Relaxed point defects in Ru7MgTi6 (R-3)

Each is one defect in a periodic cell, named by the atoms that it adds and removes. Nearby atoms may have rearranged, and its site needn't be the most stable one. Unless it was free, the lattice is the bulk crystal's, which may come from another functional.

One Mg vacancy (Mg3Ru28Ti24), relaxed in r2SCAN:
55
Lattice="5.7294 -3.3079 -7.0946 0 6.6157 -7.0946 5.7294 3.3079 7.0946" pbc="T T T"
Ru 5.729 3.308 -11.567
Ru 6.558 0.895 -9.765
Ru 3.225 3.796 -9.765
Ru 7.404 5.232 -9.765
Mg 5.729 3.308 -8.88
Ru 4.059 1.381 -7.973
Ru 8.233 2.825 -7.973
Ru 4.896 5.718 -7.973
Ti 6.549 0.973 -7.128
Ti 3.298 3.766 -7.128
Ti 7.342 5.185 -7.128
Ru 4.907 -0.925 -6.209
Ru 5.729 3.308 -6.212
Ru 9.807 4.712 -6.209
Ru 2.475 6.137 -6.209
Ti 7.311 -1.46 -5.38
Ti 0.809 4.322 -5.38
Ti 9.068 7.062 -5.38
Ti 4.128 1.417 -5.295
Ti 8.168 2.866 -5.295
Ti 4.892 5.64 -5.295
Ru 6.561 0.893 -4.444
Ru 3.222 3.795 -4.444
Ru 7.404 5.236 -4.444
Ti 9.031 0.45 -3.581
Ti 1.604 1.878 -3.581
Ti 6.554 7.596 -3.581
Ti 4.905 -0.98 -3.514
Mg 5.729 3.308 -3.547
Ti 9.855 4.738 -3.514
Ti 2.428 6.166 -3.514
Ru 4.054 1.38 -2.65
Ru 8.236 2.821 -2.65
Ru 4.897 5.722 -2.65
Ti 6.566 0.975 -1.8
Ti 3.291 3.749 -1.8
Ti 7.331 5.199 -1.8
Ti 2.391 -0.446 -1.714
Ti 10.65 2.294 -1.714
Ti 4.147 8.076 -1.714
Ru 8.984 0.479 -0.885
Ru 1.652 1.904 -0.885
Ru 5.729 3.308 -0.883
Ru 6.552 7.541 -0.885
Ti 4.117 1.431 0.033
Ti 8.161 2.85 0.033
Ti 4.91 5.643 0.033
Ru 6.563 0.898 0.879
Ru 3.226 3.791 0.879
Ru 7.4 5.235 0.879
Mg 5.729 3.308 1.785
Ru 4.054 1.384 2.671
Ru 8.233 2.819 2.671
Ru 4.9 5.721 2.671
Ru 5.729 3.308 4.472

One Ti vacancy (Mg4Ru28Ti23, net moment 0.8 μB), relaxed in r2SCAN:
55
Lattice="5.7294 -3.3079 -7.0946 0 6.6157 -7.0946 5.7294 3.3079 7.0946" pbc="T T T"
Mg 5.736 3.308 -14.108
Ru 6.566 0.879 -9.772
Ru 3.231 3.834 -9.769
Ru 7.39 5.256 -9.764
Mg 5.726 3.328 -8.986
Ru 4.063 1.4 -7.997
Ru 8.215 2.828 -7.993
Ru 4.913 5.71 -7.975
Ti 6.544 0.989 -7.134
Ti 3.311 3.759 -7.118
Ti 7.346 5.194 -7.115
Ru 4.885 -0.856 -6.202
Ru 5.738 3.306 -6.226
Ru 9.779 4.69 -6.185
Ru 2.525 6.126 -6.185
Ti 7.291 -1.443 -5.302
Ti 4.117 1.44 -5.295
Ti 8.156 2.858 -5.298
Ti 0.818 4.311 -5.325
Ti 4.925 5.635 -5.28
Ti 9.077 7.089 -5.304
Ru 6.567 0.914 -4.453
Ru 3.231 3.783 -4.436
Ru 7.409 5.249 -4.427
Ru 4.945 -1.046 -3.572
Ti 9.037 0.466 -3.584
Ti 1.616 1.862 -3.576
Ti 6.54 7.594 -3.576
Mg 5.726 3.306 -3.549
Ti 9.863 4.743 -3.53
Ti 2.427 6.16 -3.528
Ru 4.067 1.329 -2.668
Ru 8.234 2.828 -2.662
Ru 4.887 5.716 -2.65
Ti 6.545 0.967 -1.807
Ti 10.643 2.324 -1.755
Ti 3.297 3.767 -1.796
Ti 7.335 5.174 -1.794
Ti 2.421 -0.459 -1.735
Ti 4.135 8.057 -1.734
Ru 8.98 0.491 -0.875
Ru 1.665 1.909 -0.873
Ru 5.719 3.296 -0.894
Ru 6.559 7.516 -0.879
Ti 4.111 1.429 0.042
Ti 8.15 2.841 0.025
Ti 4.907 5.641 0.037
Ru 6.57 0.898 0.886
Ru 3.211 3.786 0.883
Ru 7.395 5.233 0.887
Mg 5.718 3.305 1.771
Ru 4.046 1.388 2.684
Ru 8.227 2.828 2.663
Ru 4.898 5.72 2.67
Ru 5.739 3.302 4.447

One Ru vacancy (Mg4Ru27Ti24), relaxed in r2SCAN:
55
Lattice="5.7294 -3.3079 -7.0946 0 6.6157 -7.0946 5.7294 3.3079 7.0946" pbc="T T T"
Mg 5.729 3.308 -14.094
Ru 6.565 0.877 -9.769
Ru 3.206 3.8 -9.769
Ru 7.417 5.247 -9.769
Mg 5.729 3.308 -8.964
Ru 4.063 1.4 -7.994
Ru 8.215 2.819 -7.994
Ru 4.91 5.705 -7.994
Ti 6.546 0.985 -7.125
Ti 3.309 3.762 -7.125
Ti 7.333 5.176 -7.125
Ru 4.894 -0.877 -6.194
Ru 5.729 3.308 -6.229
Ru 9.771 4.677 -6.194
Ru 2.523 6.124 -6.194
Ti 7.327 -1.438 -5.334
Ti 4.118 1.443 -5.29
Ti 8.151 2.845 -5.29
Ti 0.82 4.297 -5.334
Ti 4.92 5.636 -5.29
Ti 9.041 7.065 -5.334
Ru 6.56 0.896 -4.443
Ru 3.225 3.794 -4.443
Ru 7.402 5.233 -4.443
Ti 9.038 0.463 -3.578
Ti 1.611 1.865 -3.578
Mg 5.729 3.308 -3.552
Ti 6.539 7.595 -3.578
Ti 4.909 -0.99 -3.534
Ti 9.861 4.746 -3.534
Ti 2.418 6.167 -3.534
Ru 4.062 1.372 -2.657
Ru 8.24 2.831 -2.657
Ru 4.887 5.72 -2.657
Ti 6.548 0.979 -1.807
Ti 3.303 3.763 -1.807
Ti 7.337 5.181 -1.807
Ti 2.42 -0.454 -1.743
Ti 10.642 2.323 -1.743
Ti 4.126 8.055 -1.743
Ru 8.973 0.489 -0.874
Ru 1.667 1.908 -0.874
Ru 5.729 3.308 -0.887
Ru 6.549 7.526 -0.874
Ti 4.122 1.434 0.034
Ti 8.156 2.853 0.034
Ti 4.911 5.637 0.034
Ru 6.572 0.896 0.884
Ru 3.219 3.784 0.884
Ru 7.397 5.244 0.884
Mg 5.729 3.308 1.778
Ru 4.056 1.383 2.67
Ru 8.233 2.822 2.67
Ru 4.899 5.719 2.67
Ru 5.729 3.308 4.455
